Relaxed structures from a DFT study of these cases:
- the reaction Hf(NH3)* + NH3(g) → Hf(NH3)2* at a top Hf atom (originally bonded to already come out onto the surface, 6.3 Å from its site, and has 6 F) on fluorinated monoclinic HfO2(-111), with 18.3 F per nm²
- the reaction Hf(NH3)2* + 4 F* → Hf vacancy + HfF4(NH3)2(g) at a top Hf atom (originally bonded to already come out onto the surface, 6.3 Å from its site, and has 6 F) on fluorinated monoclinic HfO2(-111), with 18.3 F per nm²
- the reaction Hf* + 4 F* → Hf vacancy + HfF4(g) at a top Hf atom (originally bonded to already come out onto the surface, 6.3 Å from its site, and has 6 F) on fluorinated monoclinic HfO2(-111), with 18.3 F per nm²
- the reaction Hf* + 4 F* + 2 NH3(g) → Hf vacancy + HfF4(NH3)2(g) at a top Hf atom (originally bonded to already come out onto the surface, 6.3 Å from its site, and has 6 F) on fluorinated monoclinic HfO2(-111), with 18.3 F per nm²
- a top Hf atom (originally bonded to already come out onto the surface, 6.3 Å from its site, and has 6 F) carrying 1 NH3 on fluorinated monoclinic HfO2(-111), with 18.3 F per nm²
- a top Hf atom (originally bonded to already come out onto the surface, 6.3 Å from its site, and has 6 F) carrying 2 NH3 on fluorinated monoclinic HfO2(-111), with 18.3 F per nm²

They can include metastable forms and reference structures, such as a clean host or a free molecule. Learned potentials proposed many of the starting structures, and made any amorphous part.

A slab (F48H6Hf36N2O48), relaxed in r2SCAN+rVV10 with the first 48 atoms held:
140
Lattice="11.8704 0 0 -4.9449 11.0328 0 0 0 30" pbc="T T F"
F 9.338 1.95 6.002
F 3.736 5.632 6
F -1.868 9.308 6
F 6.496 1.331 6.55
F 0.893 5.012 6.549
F 7.156 8.689 6.55
F 2.478 2.904 6.79
F 8.741 6.584 6.793
F 3.136 10.257 6.793
F -0.059 2.375 6.91
F 6.208 6.051 6.912
F 0.603 9.726 6.913
F 7.902 3.656 7.112
F 2.297 7.333 7.113
F -3.308 11.009 7.113
F 10.588 0.273 7.436
F 4.982 3.952 7.436
F -0.624 7.63 7.437
O 4.238 0.622 7.831
Hf 9.644 2.478 7.787
O -1.368 4.301 7.831
Hf 4.039 6.155 7.787
O 4.898 7.978 7.832
Hf -1.566 9.832 7.787
Hf 6.326 0.195 8.047
Hf 0.721 3.875 8.045
Hf 6.986 7.552 8.046
Hf 3.796 2.488 8.232
Hf -1.809 6.166 8.234
Hf 4.457 9.844 8.233
F 8.348 0.873 8.5
F 2.743 4.551 8.499
F -2.862 8.229 8.502
Hf 0.484 0.349 8.714
Hf 6.749 4.027 8.713
Hf 1.143 7.705 8.713
F 1.806 2.053 8.871
O 5.873 2.157 8.941
F 8.072 5.729 8.873
O 0.267 5.835 8.941
F 2.467 9.407 8.875
O 6.533 9.512 8.942
O -0.677 2.062 9.205
O 5.588 5.74 9.205
O -0.017 9.419 9.206
O 8.494 3.226 9.455
O 2.889 6.904 9.455
O -2.716 10.583 9.456
O 3.788 2.921 10.183
O -1.796 6.54 10.174
O 4.483 10.278 10.157
O 6.558 0.212 10.467
O 0.976 3.846 10.5
O 7.282 7.571 10.467
O 0.225 0.237 10.787
O 6.47 3.946 10.815
O 0.867 7.61 10.82
Hf 5.438 2.001 11.111
Hf -0.073 5.621 11.093
Hf 6.165 9.321 11.095
O 4.869 7.779 11.192
O 4.174 0.429 11.315
Hf -0.326 2.229 11.31
Hf 5.97 6.005 11.28
Hf 0.362 9.678 11.326
O 9.564 1.695 11.498
Hf 8.518 3.512 11.508
O -1.351 4.041 11.469
O 4.039 5.364 11.538
Hf 2.926 7.148 11.505
Hf -2.7 10.835 11.529
Hf 8.325 0.108 11.643
O -1.58 9.056 11.564
Hf -2.852 7.475 11.695
Hf 2.745 3.803 11.775
O 1.74 1.89 12.046
O 8.036 5.566 11.967
O 2.414 9.232 11.971
O 7.181 1.928 12.294
O 1.666 5.582 12.319
O -3.978 9.271 12.359
O -1.147 6.534 12.588
O 5.12 10.211 12.618
O 4.417 2.87 12.709
O -0.398 1.409 13.323
O 6.024 6.34 13.324
O 0.503 10.091 13.381
O 3.38 7.496 13.516
O 8.542 3.691 13.597
O -2.442 10.967 13.706
O 8.074 0.075 13.766
O -3.167 7.267 13.83
O 2.275 3.592 13.94
F 0.867 7.466 13.931
Hf 7.701 5.472 14.092
Hf 2.262 9.158 14.087
Hf 1.402 1.681 14.157
F 6.249 3.808 14.289
F -0.02 4.937 14.266
Hf 10.227 0.048 14.425
Hf 7.606 2.041 14.393
Hf -1.13 6.789 14.54
F 6.346 8.684 14.541
F 5.552 1.417 14.598
Hf 4.272 3.349 14.739
Hf -3.414 9.178 14.694
Hf 1.882 5.626 14.8
O -1.363 8.733 14.822
O 3.955 5.303 14.851
Hf 4.872 7.141 14.981
O 9.491 1.756 15.083
F 4.096 9.31 15.146
Hf -0.624 10.645 15.134
F -4.631 10.873 15.135
F 3.225 1.659 15.363
F -2.475 5.52 15.454
F 6.597 5.98 15.7
F 1.104 9.509 15.714
F 0.565 2.302 15.8
F 2.645 7.314 15.764
F 7.459 0.718 16.148
F 0.196 6.505 16.052
F -2.448 10.421 16.134
F 7.808 3.179 16.21
F 8.189 8.178 16.298
F 1.922 4.578 16.389
F 5 3.232 16.53
F 10.057 0.006 16.664
H -0.614 3.153 16.781
H -1.844 4.232 16.773
F 4.997 7.511 16.84
F 4.813 0.226 16.889
Hf 8.982 1.659 17.196
N -1.481 3.419 17.268
H 6.413 2.568 17.98
H -1.218 3.704 18.206
H 6.465 0.997 18.287
N 7.011 1.852 18.4
F 9.661 1.382 18.965
H 7.099 2.038 19.393

A slab (F48H6Hf36N2O48), relaxed in r2SCAN+rVV10 with the first 48 atoms held:
140
Lattice="11.8704 0 0 -4.9449 11.0328 0 0 0 30" pbc="T T F"
F 9.338 1.95 6.002
F 3.736 5.632 6
F -1.868 9.308 6
F 6.496 1.331 6.55
F 0.893 5.012 6.549
F 7.156 8.689 6.55
F 2.478 2.904 6.79
F 8.741 6.584 6.793
F 3.136 10.257 6.793
F -0.059 2.375 6.91
F 6.208 6.051 6.912
F 0.603 9.726 6.913
F 7.902 3.656 7.112
F 2.297 7.333 7.113
F -3.308 11.009 7.113
F 10.588 0.273 7.436
F 4.982 3.952 7.436
F -0.624 7.63 7.437
O 4.238 0.622 7.831
Hf 9.644 2.478 7.787
O -1.368 4.301 7.831
Hf 4.039 6.155 7.787
O 4.898 7.978 7.832
Hf -1.566 9.832 7.787
Hf 6.326 0.195 8.047
Hf 0.721 3.875 8.045
Hf 6.986 7.552 8.046
Hf 3.796 2.488 8.232
Hf -1.809 6.166 8.234
Hf 4.457 9.844 8.233
F 8.348 0.873 8.5
F 2.743 4.551 8.499
F -2.862 8.229 8.502
Hf 0.484 0.349 8.714
Hf 6.749 4.027 8.713
Hf 1.143 7.705 8.713
F 1.806 2.053 8.871
O 5.873 2.157 8.941
F 8.072 5.729 8.873
O 0.267 5.835 8.941
F 2.467 9.407 8.875
O 6.533 9.512 8.942
O -0.677 2.062 9.205
O 5.588 5.74 9.205
O -0.017 9.419 9.206
O 8.494 3.226 9.455
O 2.889 6.904 9.455
O -2.716 10.583 9.456
O 3.787 2.927 10.181
O -1.798 6.53 10.178
O 4.486 10.278 10.152
O 6.551 0.215 10.459
O 0.975 3.848 10.504
O 7.29 7.565 10.471
O 0.225 0.234 10.788
O 6.472 3.95 10.814
O 0.863 7.605 10.817
Hf 5.433 2.005 11.111
Hf -0.069 5.621 11.096
Hf 6.167 9.316 11.087
O 4.874 7.777 11.174
O 4.173 0.428 11.312
Hf -0.328 2.233 11.308
Hf 5.972 6.003 11.284
Hf 0.358 9.676 11.319
O 9.561 1.695 11.489
Hf 8.515 3.508 11.517
O -1.352 4.041 11.481
O 4.044 5.371 11.544
Hf 2.93 7.155 11.505
Hf -2.698 10.83 11.525
Hf 8.314 0.116 11.628
O -1.586 9.049 11.556
Hf -2.85 7.465 11.701
Hf 2.75 3.809 11.779
O 2.403 9.233 11.945
O 1.741 1.888 12.04
O 8.035 5.555 11.987
O 7.176 1.937 12.289
O 1.676 5.589 12.319
O -3.983 9.265 12.369
O -1.141 6.534 12.597
O 5.109 10.208 12.601
O 4.421 2.88 12.704
O -0.409 1.42 13.318
O 6.027 6.352 13.333
O 0.492 10.07 13.375
O 3.438 7.571 13.507
O 8.535 3.672 13.627
O 8.047 0.069 13.729
O -2.425 10.954 13.689
O -3.17 7.254 13.836
O 2.27 3.589 13.942
F 0.892 7.441 13.948
Hf 1.411 1.669 14.14
Hf 7.697 5.465 14.11
Hf 2.263 9.179 14.068
F -0.023 4.92 14.267
Hf 10.263 0.018 14.396
Hf 7.587 2.023 14.408
F 6.255 3.806 14.351
F 6.292 8.745 14.537
F 5.522 1.411 14.573
Hf -1.129 6.766 14.551
Hf -3.411 9.167 14.676
Hf 4.263 3.344 14.752
O 3.946 5.31 14.826
Hf 1.869 5.592 14.833
O -1.367 8.711 14.827
Hf 4.86 7.14 14.984
O 9.434 1.646 15.114
Hf -0.634 10.63 15.129
F -4.588 10.887 15.082
F 4.043 9.402 15.226
F 3.217 1.638 15.351
F 9.393 5.499 15.46
F 6.574 5.999 15.711
F 1.106 9.466 15.709
F 0.604 2.308 15.782
F 2.68 7.285 15.769
F 7.318 0.672 16.131
F 0.211 6.485 16.063
F -2.463 10.401 16.121
F 7.783 3.001 16.329
F 8.133 8.186 16.281
F 1.944 4.555 16.42
F 4.925 3.243 16.536
F 10.33 0.053 16.717
F 4.999 7.638 16.834
F 4.786 0.15 16.891
H -0.564 2.874 16.894
H 10.025 3.883 17.005
Hf 8.882 1.39 17.216
N 10.439 3.046 17.413
H 3.729 9.599 17.781
H 2.275 10.295 18.08
N 3.28 10.41 18.208
H -1.197 3.277 18.374
F 8.506 1.989 18.996
H 3.461 10.368 19.206

A slab (F48H6Hf36N2O48), relaxed in r2SCAN+rVV10 with the first 48 atoms held:
140
Lattice="11.8704 0 0 -4.9449 11.0328 0 0 0 30" pbc="T T F"
F 9.338 1.95 6.002
F 3.736 5.632 6
F -1.868 9.308 6
F 6.496 1.331 6.55
F 0.893 5.012 6.549
F 7.156 8.689 6.55
F 2.478 2.904 6.79
F 8.741 6.584 6.793
F 3.136 10.257 6.793
F -0.059 2.375 6.91
F 6.208 6.051 6.912
F 0.603 9.726 6.913
F 7.902 3.656 7.112
F 2.297 7.333 7.113
F -3.308 11.009 7.113
F 10.588 0.273 7.436
F 4.982 3.952 7.436
F -0.624 7.63 7.437
O 4.238 0.622 7.831
Hf 9.644 2.478 7.787
O -1.368 4.301 7.831
Hf 4.039 6.155 7.787
O 4.898 7.978 7.832
Hf -1.566 9.832 7.787
Hf 6.326 0.195 8.047
Hf 0.721 3.875 8.045
Hf 6.986 7.552 8.046
Hf 3.796 2.488 8.232
Hf -1.809 6.166 8.234
Hf 4.457 9.844 8.233
F 8.348 0.873 8.5
F 2.743 4.551 8.499
F -2.862 8.229 8.502
Hf 0.484 0.349 8.714
Hf 6.749 4.027 8.713
Hf 1.143 7.705 8.713
F 1.806 2.053 8.871
O 5.873 2.157 8.941
F 8.072 5.729 8.873
O 0.267 5.835 8.941
F 2.467 9.407 8.875
O 6.533 9.512 8.942
O -0.677 2.062 9.205
O 5.588 5.74 9.205
O -0.017 9.419 9.206
O 8.494 3.226 9.455
O 2.889 6.904 9.455
O -2.716 10.583 9.456
O 3.787 2.927 10.181
O -1.798 6.53 10.178
O 4.486 10.278 10.152
O 6.55 0.215 10.459
O 0.975 3.848 10.503
O 7.29 7.565 10.471
O 0.225 0.234 10.788
O 6.472 3.95 10.813
O 0.862 7.605 10.817
Hf 5.433 2.005 11.111
Hf -0.069 5.621 11.096
Hf 6.167 9.316 11.086
O 4.874 7.777 11.172
O 4.172 0.428 11.311
Hf -0.329 2.232 11.307
Hf 5.972 6.003 11.284
Hf 0.357 9.676 11.319
O 9.562 1.695 11.488
Hf 8.515 3.508 11.517
O -1.352 4.041 11.481
O 4.045 5.372 11.545
Hf 2.93 7.155 11.505
Hf -2.698 10.83 11.525
Hf 8.313 0.116 11.627
O -1.587 9.049 11.555
Hf -2.85 7.465 11.701
Hf 2.749 3.809 11.778
O 2.403 9.233 11.943
O 1.742 1.889 12.04
O 8.035 5.555 11.988
O 7.176 1.938 12.289
O 1.676 5.589 12.317
O -3.984 9.264 12.369
O -1.14 6.533 12.598
O 5.108 10.207 12.6
O 4.421 2.881 12.703
O -0.409 1.418 13.316
O 6.029 6.353 13.334
O 0.491 10.068 13.375
O 3.443 7.577 13.506
O 8.537 3.671 13.628
O 8.045 0.068 13.728
O -2.425 10.953 13.688
O -3.169 7.254 13.837
O 2.27 3.589 13.944
F 0.894 7.439 13.95
Hf 1.409 1.668 14.14
Hf 7.699 5.463 14.113
Hf 2.263 9.181 14.067
F 6.256 3.805 14.347
F -0.022 4.919 14.271
Hf 10.264 0.011 14.396
Hf 7.588 2.022 14.409
F 6.287 8.753 14.536
F 5.522 1.409 14.57
Hf -1.127 6.767 14.551
Hf 4.264 3.342 14.75
Hf -3.411 9.166 14.677
O 3.945 5.307 14.826
Hf 1.867 5.587 14.842
O -1.368 8.711 14.828
Hf 4.861 7.137 14.982
O 9.435 1.641 15.114
Hf -0.635 10.631 15.128
F -4.586 10.89 15.083
F 4.038 9.41 15.232
F 3.217 1.637 15.35
F 9.395 5.5 15.461
F 6.574 5.995 15.712
F 1.107 9.467 15.709
F 0.601 2.313 15.78
F 2.684 7.281 15.768
F 7.317 0.675 16.132
F 0.212 6.487 16.067
F -2.463 10.4 16.121
F 7.79 3.003 16.326
F 8.124 8.187 16.28
F 1.944 4.553 16.431
F 4.928 3.239 16.533
F 10.339 0.059 16.724
F 5.002 7.642 16.832
F 4.788 0.152 16.89
H -0.572 2.882 16.885
H 10.016 3.889 17.036
Hf 8.884 1.388 17.217
N 10.439 3.045 17.421
H 3.744 9.593 17.769
H 2.288 10.279 18.086
N 3.293 10.4 18.203
H -1.181 3.259 18.381
F 8.495 1.985 18.993
H 3.486 10.354 19.198

A slab (F48H6Hf36N2O48), relaxed in r2SCAN+rVV10 with the first 48 atoms held:
140
Lattice="11.8704 0 0 -4.9449 11.0328 0 0 0 30" pbc="T T F"
F 9.338 1.95 6.002
F 3.736 5.632 6
F -1.868 9.308 6
F 6.496 1.331 6.55
F 0.893 5.012 6.549
F 7.156 8.689 6.55
F 2.478 2.904 6.79
F 8.741 6.584 6.793
F 3.136 10.257 6.793
F -0.059 2.375 6.91
F 6.208 6.051 6.912
F 0.603 9.726 6.913
F 7.902 3.656 7.112
F 2.297 7.333 7.113
F -3.308 11.009 7.113
F 10.588 0.273 7.436
F 4.982 3.952 7.436
F -0.624 7.63 7.437
O 4.238 0.622 7.831
Hf 9.644 2.478 7.787
O -1.368 4.301 7.831
Hf 4.039 6.155 7.787
O 4.898 7.978 7.832
Hf -1.566 9.832 7.787
Hf 6.326 0.195 8.047
Hf 0.721 3.875 8.045
Hf 6.986 7.552 8.046
Hf 3.796 2.488 8.232
Hf -1.809 6.166 8.234
Hf 4.457 9.844 8.233
F 8.348 0.873 8.5
F 2.743 4.551 8.499
F -2.862 8.229 8.502
Hf 0.484 0.349 8.714
Hf 6.749 4.027 8.713
Hf 1.143 7.705 8.713
F 1.806 2.053 8.871
O 5.873 2.157 8.941
F 8.072 5.729 8.873
O 0.267 5.835 8.941
F 2.467 9.407 8.875
O 6.533 9.512 8.942
O -0.677 2.062 9.205
O 5.588 5.74 9.205
O -0.017 9.419 9.206
O 8.494 3.226 9.455
O 2.889 6.904 9.455
O -2.716 10.583 9.456
O 3.787 2.927 10.181
O -1.798 6.531 10.178
O 4.485 10.278 10.152
O 6.551 0.215 10.459
O 0.975 3.848 10.504
O 7.29 7.565 10.471
O 0.225 0.234 10.788
O 6.472 3.95 10.814
O 0.863 7.605 10.817
Hf 5.434 2.005 11.111
Hf -0.069 5.621 11.096
Hf 6.167 9.317 11.087
O 4.874 7.777 11.174
O 4.173 0.428 11.311
Hf -0.328 2.233 11.308
Hf 5.972 6.003 11.284
Hf 0.358 9.676 11.319
O 9.561 1.695 11.488
Hf 8.515 3.508 11.517
O -1.352 4.041 11.481
O 4.044 5.371 11.543
Hf 2.93 7.155 11.505
Hf -2.698 10.83 11.525
Hf 8.314 0.116 11.628
O -1.586 9.049 11.555
Hf -2.85 7.465 11.701
Hf 2.751 3.809 11.778
O 2.403 9.233 11.945
O 1.742 1.888 12.039
O 8.036 5.555 11.987
O 7.176 1.937 12.29
O 1.676 5.589 12.318
O -3.983 9.264 12.367
O -1.142 6.533 12.597
O 5.109 10.209 12.6
O 4.422 2.881 12.704
O -0.409 1.422 13.317
O 6.027 6.352 13.333
O 0.492 10.07 13.376
O 3.437 7.571 13.507
O 8.536 3.672 13.628
O 8.047 0.069 13.73
O -2.424 10.954 13.688
O -3.17 7.254 13.838
O 2.271 3.59 13.941
F 0.892 7.44 13.948
Hf 1.412 1.669 14.138
Hf 7.697 5.465 14.111
Hf 2.263 9.179 14.069
F -0.022 4.919 14.266
Hf 10.264 0.017 14.396
Hf 7.588 2.023 14.41
F 6.256 3.806 14.353
F 6.29 8.747 14.533
F 5.524 1.411 14.574
Hf -1.129 6.765 14.551
Hf -3.412 9.167 14.678
Hf 4.264 3.344 14.752
O 3.946 5.31 14.827
Hf 1.869 5.591 14.834
O -1.368 8.71 14.831
Hf 4.861 7.14 14.984
O 9.435 1.646 15.115
Hf -0.634 10.63 15.129
F -4.587 10.889 15.079
F 4.042 9.402 15.225
F 3.218 1.637 15.35
F 9.394 5.5 15.461
F 6.575 6.001 15.712
F 1.106 9.466 15.71
F 0.605 2.31 15.781
F 2.68 7.284 15.769
F 7.321 0.67 16.134
F 0.211 6.482 16.063
F -2.463 10.402 16.121
F 7.786 2.999 16.33
F 8.12 8.195 16.284
F 1.946 4.555 16.421
F 4.924 3.242 16.537
F 10.336 0.051 16.712
F 4.998 7.639 16.834
F 4.787 0.151 16.891
H -0.56 2.87 16.894
H 10.03 3.881 17.015
Hf 8.886 1.387 17.216
N 10.444 3.041 17.417
H 3.748 9.596 17.78
H 2.293 10.289 18.088
N 3.299 10.406 18.21
H -1.188 3.266 18.377
F 8.505 1.987 18.994
H 3.485 10.364 19.207

A slab (F48H6Hf36N2O48), relaxed in r2SCAN+rVV10 with the first 48 atoms held:
140
Lattice="11.8704 0 0 -4.9449 11.0328 0 0 0 30" pbc="T T F"
F 9.338 1.95 6.002
F 3.736 5.632 6
F -1.868 9.308 6
F 6.496 1.331 6.55
F 0.893 5.012 6.549
F 7.156 8.689 6.55
F 2.478 2.904 6.79
F 8.741 6.584 6.793
F 3.136 10.257 6.793
F -0.059 2.375 6.91
F 6.208 6.051 6.912
F 0.603 9.726 6.913
F 7.902 3.656 7.112
F 2.297 7.333 7.113
F -3.308 11.009 7.113
F 10.588 0.273 7.436
F 4.982 3.952 7.436
F -0.624 7.63 7.437
O 4.238 0.622 7.831
Hf 9.644 2.478 7.787
O -1.368 4.301 7.831
Hf 4.039 6.155 7.787
O 4.898 7.978 7.832
Hf -1.566 9.832 7.787
Hf 6.326 0.195 8.047
Hf 0.721 3.875 8.045
Hf 6.986 7.552 8.046
Hf 3.796 2.488 8.232
Hf -1.809 6.166 8.234
Hf 4.457 9.844 8.233
F 8.348 0.873 8.5
F 2.743 4.551 8.499
F -2.862 8.229 8.502
Hf 0.484 0.349 8.714
Hf 6.749 4.027 8.713
Hf 1.143 7.705 8.713
F 1.806 2.053 8.871
O 5.873 2.157 8.941
F 8.072 5.729 8.873
O 0.267 5.835 8.941
F 2.467 9.407 8.875
O 6.533 9.512 8.942
O -0.677 2.062 9.205
O 5.588 5.74 9.205
O -0.017 9.419 9.206
O 8.494 3.226 9.455
O 2.889 6.904 9.455
O -2.716 10.583 9.456
O 3.786 2.912 10.193
O -1.785 6.577 10.169
O 4.481 10.305 10.16
O 6.583 0.208 10.472
O 1.008 3.856 10.522
O 7.274 7.555 10.465
O 0.215 0.26 10.801
O 6.483 3.944 10.816
O 0.872 7.615 10.816
Hf 5.46 2.005 11.115
Hf -0.07 5.647 11.114
Hf 6.145 9.316 11.071
O 4.871 7.769 11.171
O 4.197 0.42 11.288
Hf -0.272 2.302 11.253
O -1.376 4.087 11.302
Hf 5.97 5.99 11.288
Hf 0.375 9.673 11.293
Hf 8.545 3.502 11.52
O 4.036 5.358 11.549
Hf 2.929 7.143 11.512
Hf -2.677 10.847 11.494
O 9.654 1.691 11.606
O -1.575 9.045 11.56
Hf 8.341 0.121 11.698
Hf -2.852 7.458 11.695
Hf 2.766 3.794 11.839
O 8.025 5.545 12.006
O 2.413 9.24 11.976
O 1.755 1.823 12.067
O 7.222 1.909 12.286
O 1.666 5.599 12.317
O -3.974 9.256 12.295
O -1.178 6.54 12.627
O 5.073 10.158 12.62
O 4.461 2.854 12.714
F -0.23 2.569 13.325
O 5.975 6.291 13.341
O 0.48 10.003 13.361
O 3.46 7.569 13.505
O 8.701 3.668 13.62
O -2.295 10.891 13.649
O 8.054 0.028 13.892
O -3.23 7.349 13.852
O 2.316 3.626 13.981
F 0.822 7.476 13.97
O 0.177 0.046 14.095
Hf 7.661 5.391 14.114
Hf 2.223 9.114 14.096
Hf 1.434 1.657 14.22
F -0.086 5.003 14.309
Hf -3.539 9.336 14.433
Hf 7.686 2.112 14.453
F 6.214 8.715 14.507
Hf 5.202 10.721 14.54
O 6.427 3.783 14.573
Hf -1.206 6.86 14.59
F 5.672 1.313 14.655
F 9.758 1.617 14.846
Hf 4.469 3.381 14.776
Hf 1.788 5.505 14.944
O 3.918 5.29 14.959
Hf 4.824 7.058 14.985
O -1.537 8.829 15.025
Hf -0.62 10.652 14.994
F 3.331 1.618 15.166
F 9.34 5.567 15.448
F 3.978 9.244 15.374
F 6.687 6.234 15.713
F 2.558 7.276 15.723
F 1.168 9.702 15.728
F 0.627 2.198 15.883
F -3.112 10.89 15.983
F 0.109 6.559 16.101
F 7.688 1.916 16.346
F 7.869 8.747 16.368
F 5.996 10.601 16.47
F 1.806 4.543 16.557
F 4.634 3.12 16.666
F 4.876 7.416 16.897
F -0.628 10.981 16.89
H 1.74 2.076 17.726
Hf -4.176 10.432 17.797
H 3.045 1.09 17.916
H 5.847 8.249 18.08
N 2.08 1.247 18.212
N 6.471 8.733 18.735
F -2.813 9.579 18.811
F 11.539 0.4 18.998
H 7.1 8.033 19.116
H 2.089 1.465 19.203
H 5.904 9.086 19.498

A slab (F48H6Hf36N2O48), relaxed in r2SCAN+rVV10 with the first 48 atoms held:
140
Lattice="11.8704 0 0 -4.9449 11.0328 0 0 0 30" pbc="T T F"
F 9.338 1.95 6.002
F 3.736 5.632 6
F -1.868 9.308 6
F 6.496 1.331 6.55
F 0.893 5.012 6.549
F 7.156 8.689 6.55
F 2.478 2.904 6.79
F 8.741 6.584 6.793
F 3.136 10.257 6.793
F -0.059 2.375 6.91
F 6.208 6.051 6.912
F 0.603 9.726 6.913
F 7.902 3.656 7.112
F 2.297 7.333 7.113
F -3.308 11.009 7.113
F 10.588 0.273 7.436
F 4.982 3.952 7.436
F -0.624 7.63 7.437
O 4.238 0.622 7.831
Hf 9.644 2.478 7.787
O -1.368 4.301 7.831
Hf 4.039 6.155 7.787
O 4.898 7.978 7.832
Hf -1.566 9.832 7.787
Hf 6.326 0.195 8.047
Hf 0.721 3.875 8.045
Hf 6.986 7.552 8.046
Hf 3.796 2.488 8.232
Hf -1.809 6.166 8.234
Hf 4.457 9.844 8.233
F 8.348 0.873 8.5
F 2.743 4.551 8.499
F -2.862 8.229 8.502
Hf 0.484 0.349 8.714
Hf 6.749 4.027 8.713
Hf 1.143 7.705 8.713
F 1.806 2.053 8.871
O 5.873 2.157 8.941
F 8.072 5.729 8.873
O 0.267 5.835 8.941
F 2.467 9.407 8.875
O 6.533 9.512 8.942
O -0.677 2.062 9.205
O 5.588 5.74 9.205
O -0.017 9.419 9.206
O 8.494 3.226 9.455
O 2.889 6.904 9.455
O -2.716 10.583 9.456
O 3.782 2.909 10.194
O -1.787 6.569 10.172
O 4.479 10.303 10.155
O 6.58 0.208 10.467
O 1.007 3.855 10.53
O 7.271 7.552 10.462
O 0.214 0.26 10.8
O 6.481 3.944 10.815
O 0.872 7.61 10.82
Hf 5.458 2.004 11.111
Hf -0.07 5.648 11.118
Hf 6.149 9.315 11.068
O 4.869 7.772 11.185
O 4.197 0.419 11.285
Hf -0.276 2.301 11.257
O -1.371 4.085 11.321
Hf 5.966 5.989 11.292
Hf 0.37 9.674 11.297
Hf 8.542 3.505 11.52
O 4.028 5.357 11.54
Hf 2.929 7.142 11.516
O -1.578 9.038 11.55
Hf -2.678 10.836 11.49
O 9.652 1.696 11.597
Hf 8.341 0.123 11.686
Hf -2.856 7.456 11.699
Hf 2.766 3.79 11.842
O 8.021 5.549 12.005
O 2.408 9.243 11.971
O 1.753 1.811 12.071
O 7.223 1.91 12.279
O 1.667 5.594 12.336
O -3.977 9.251 12.295
O -1.178 6.544 12.629
O 5.087 10.185 12.6
O 4.466 2.867 12.711
O 5.959 6.268 13.346
F -0.214 2.52 13.359
O 0.457 9.994 13.37
O 3.444 7.569 13.519
O 8.686 3.673 13.612
O -2.295 10.893 13.625
O 8.042 0.019 13.874
O -3.236 7.338 13.863
O 2.296 3.598 13.982
F 0.831 7.454 13.989
Hf 7.65 5.391 14.116
Hf 2.209 9.119 14.086
O 0.199 0.009 14.168
Hf 1.464 1.617 14.209
F -0.092 4.98 14.293
Hf 7.677 2.103 14.443
F 6.17 8.7 14.463
Hf -3.532 9.32 14.454
Hf 5.18 10.714 14.527
F 5.673 1.3 14.628
O 6.434 3.774 14.606
Hf -1.204 6.833 14.595
F 9.751 1.627 14.763
Hf 4.481 3.381 14.776
Hf 1.79 5.495 14.921
O 3.914 5.279 14.953
Hf 4.815 7.063 15.015
O -1.528 8.794 15.035
Hf -0.631 10.634 15.04
F 3.353 1.632 15.141
F 3.949 9.259 15.378
F 9.336 5.551 15.452
F 6.685 6.238 15.716
F 1.144 9.634 15.73
F 2.593 7.222 15.766
F 0.673 1.815 16.042
F -2.81 10.829 15.965
F 0.125 6.516 16.098
F 7.708 1.84 16.328
F 7.698 9 16.35
F 1.758 4.444 16.492
F 5.842 10.812 16.474
F 4.61 3.134 16.674
F 4.51 0.08 16.892
F 4.948 7.513 16.898
Hf -4.221 10.966 17.637
H 3.262 1.254 17.833
H 2.125 2.445 17.82
H 5.902 8.712 18.063
N 2.33 1.509 18.164
N 6.261 9.437 18.688
F -3.004 9.973 18.722
F -0.233 1.088 18.811
H 5.458 9.91 19.091
H 2.384 1.571 19.176
H 6.76 8.975 19.44
